Relaxed structures: R-3m Sb2Te2Se(0001) on Fm-3m ZrO2(111)

3 cells of Sb2Te2Se(0001) on 4 of ZrO2(111), with [1-100] along [10-1]; the film is strained by −1.2% and −1.2% in the plane and +1.6% along its normal. The learned potential PET-MAD placed the film on the substrate, for up to three pairs of terminations. DFT then relaxed up to 6 Å on each side of the interface, with the rest of the substrate held and the rest of the film rigid, and the same atoms of each slab alone.

The interface (56 O, 18 Sb, 9 Se, 18 Te and 28 Zr atoms), relaxed in r2SCAN+rVV10:
129
Lattice="7.1852 0 0 -3.5926 6.2226 0 0 0 64" pbc="T T F"
O 0.003 2.074 7.07
O 3.596 2.074 7.07
O -1.793 5.186 7.07
O 1.799 5.186 7.07
Zr 1.795 3.103 7.864
Zr 5.387 3.103 7.864
Zr -0.002 6.214 7.864
Zr 3.591 6.214 7.864
O 1.798 1.035 8.604
O 5.391 1.035 8.604
O 0.002 4.146 8.604
O 3.595 4.146 8.604
O -1.796 3.109 10.012
O 1.797 3.109 10.012
O -3.592 6.221 10.012
O 0.001 6.221 10.012
Zr 1.792 1.035 10.758
Zr 5.385 1.035 10.758
Zr -0.005 4.146 10.758
Zr 3.588 4.146 10.758
O 0.001 2.072 11.486
O 3.593 2.072 11.486
O -1.796 5.184 11.486
O 1.797 5.184 11.486
O 1.796 1.037 12.956
O 5.389 1.037 12.956
O 0 4.148 12.956
O 3.593 4.148 12.956
Zr 0 2.074 13.69
Zr 3.593 2.074 13.69
Zr -1.796 5.186 13.69
Zr 1.796 5.186 13.69
O 0 0 14.423
O 3.593 0 14.423
O -1.796 3.111 14.423
O 1.796 3.111 14.423
O 0 2.074 15.89
O 3.593 2.074 15.89
O -1.796 5.186 15.89
O 1.796 5.186 15.89
Zr 0 0 16.623
Zr 3.593 0 16.623
Zr -1.796 3.111 16.623
Zr 1.796 3.111 16.623
O 1.796 1.037 17.356
O 5.389 1.037 17.356
O 0 4.148 17.356
O 3.593 4.148 17.356
O 0 0 18.823
O 3.593 0 18.823
O -1.796 3.111 18.823
O 1.796 3.111 18.823
Zr 1.796 1.037 19.556
Zr 5.389 1.037 19.556
Zr 0 4.148 19.556
Zr 3.593 4.148 19.556
O 0 2.074 20.29
O 3.593 2.074 20.29
O -1.796 5.186 20.29
O 1.796 5.186 20.29
O 1.821 1.054 21.738
O 5.362 1.011 21.792
O 3.553 4.137 21.789
O 0.033 4.164 21.75
Zr 0.001 2.078 22.509
Zr 3.578 2.066 22.489
Zr -1.794 5.186 22.512
Zr 1.785 5.178 22.484
O 0.06 0.033 23.216
O -1.766 3.136 23.188
O 1.753 3.074 23.288
O -0.056 6.199 23.282
O 3.656 2.1 24.616
O 1.854 5.223 24.595
O -0.098 2.05 24.694
O -1.862 5.122 24.705
Zr 7.174 0.005 25.366
Zr 1.806 3.132 25.414
Zr 5.345 3.093 25.367
Zr 0.031 6.218 25.413
O 1.815 1.06 26.096
O 0.088 4.197 26.142
O 5.321 0.984 26.229
O 3.516 4.099 26.22
Te 2.657 1.294 29.232
Te -0.99 3.347 29.21
Te 2.626 5.465 29.218
Sb 5.028 1.297 30.956
Sb 1.442 3.372 30.986
Sb -2.167 5.442 30.963
Se 0.257 1.299 32.781
Se 3.804 3.382 32.77
Se 0.23 5.425 32.79
Sb 2.631 1.295 34.586
Sb -0.961 3.369 34.586
Sb 2.631 5.444 34.586
Te 5.023 1.295 36.343
Te 1.43 3.369 36.343
Te -2.162 5.443 36.343
Te 0.234 1.293 39.516
Te 3.826 3.368 39.516
Te 0.234 5.442 39.516
Sb 2.629 1.293 41.272
Sb -0.964 3.367 41.272
Sb 2.629 5.441 41.272
Se 5.022 1.294 43.078
Se 1.43 3.369 43.078
Se -2.163 5.443 43.078
Sb 0.236 1.295 44.884
Sb 3.829 3.369 44.884
Sb 0.236 5.444 44.884
Te 2.628 1.295 46.641
Te -0.965 3.369 46.641
Te 2.628 5.443 46.641
Te 5.024 1.293 49.814
Te 1.431 3.368 49.814
Te -2.162 5.442 49.814
Sb 0.234 1.293 51.57
Sb 3.827 3.367 51.57
Sb 0.234 5.441 51.57
Se 2.633 1.297 53.386
Se -0.959 3.371 53.386
Se 2.633 5.445 53.386
Sb 5.031 1.296 55.207
Sb 1.439 3.37 55.207
Sb -2.154 5.444 55.207
Te 0.239 1.294 56.952
Te 3.832 3.368 56.952
Te 0.239 5.443 56.952

The strained slab of R-3m Sb2Te2Se(0001) alone (18 Sb, 9 Se and 18 Te atoms), relaxed in r2SCAN+rVV10:
45
Lattice="7.1852 0 0 -3.5926 6.2226 0 0 0 40.96" pbc="T T F"
Te 2.618 1.292 6.608
Te -0.974 3.366 6.608
Te 2.618 5.441 6.608
Sb 5.012 1.296 8.353
Sb 1.42 3.37 8.353
Sb -2.173 5.445 8.353
Se 0.226 1.295 10.172
Se 3.819 3.369 10.172
Se 0.226 5.444 10.172
Sb 2.623 1.296 11.987
Sb -0.969 3.37 11.987
Sb 2.623 5.444 11.987
Te 5.015 1.295 13.744
Te 1.422 3.37 13.744
Te -2.17 5.444 13.744
Te 0.226 1.294 16.917
Te 3.818 3.368 16.917
Te 0.226 5.442 16.917
Sb 2.621 1.293 18.672
Sb -0.972 3.367 18.672
Sb 2.621 5.441 18.672
Se 5.015 1.295 20.479
Se 1.422 3.369 20.479
Se -2.171 5.443 20.479
Sb 0.228 1.296 22.285
Sb 3.821 3.37 22.285
Sb 0.228 5.444 22.285
Te 2.62 1.295 24.042
Te -0.973 3.37 24.042
Te 2.62 5.444 24.042
Te 5.016 1.294 27.215
Te 1.423 3.368 27.215
Te -2.169 5.442 27.215
Sb 0.226 1.293 28.97
Sb 3.819 3.367 28.97
Sb 0.226 5.441 28.97
Se 2.626 1.297 30.787
Se -0.967 3.371 30.787
Se 2.625 5.445 30.787
Sb 5.024 1.296 32.607
Sb 1.431 3.37 32.607
Sb -2.162 5.444 32.607
Te 0.231 1.295 34.352
Te 3.824 3.369 34.352
Te 0.231 5.443 34.352
